Relaxed structures from a DFT study of gaseous AlMe(SH); name: methyl(sulfanyl)aluminium

They can include metastable forms and fragments. An ion may have rearranged or come apart. Learned potentials proposed many of the starting structures.

The neutral form of AlMe(SH) (1 Al, 1 C, 4 H and 1 S atoms, doublet), relaxed in ωB97X-D3(BJ):
7
pbc="F F F"
Al -0.933 -0.228 0.25
C 0.318 0.466 -1.095
H 0.869 1.314 -0.674
H 1.048 -0.312 -1.344
H -0.167 0.791 -2.017
S 0.002 -0.817 2.149
H -1.137 -1.214 2.73

The cation of AlMe(SH) (1 Al, 1 C, 4 H and 1 S atoms, charge +1, singlet), relaxed in ωB97X-D3(BJ):
7
pbc="F F F"
Al 0.543 -0.105 -0.364
C -0.784 -0.134 1
H -1.186 -1.145 1.11
H -0.35 0.184 1.952
H -1.602 0.545 0.74
S 2.042 -0.108 -1.843
H 1.336 0.763 -2.594

The anion of AlMe(SH) (1 Al, 1 C, 4 H and 1 S atoms, charge -1, singlet), relaxed in ωB97X-D3(BJ):
7
pbc="F F F"
Al -1.276 -0.206 0.19
C 0.216 0.427 -1.053
H 0.756 1.275 -0.607
H 0.954 -0.373 -1.214
H -0.156 0.744 -2.035
S 0.208 -0.718 1.919
H -0.702 -1.15 2.799
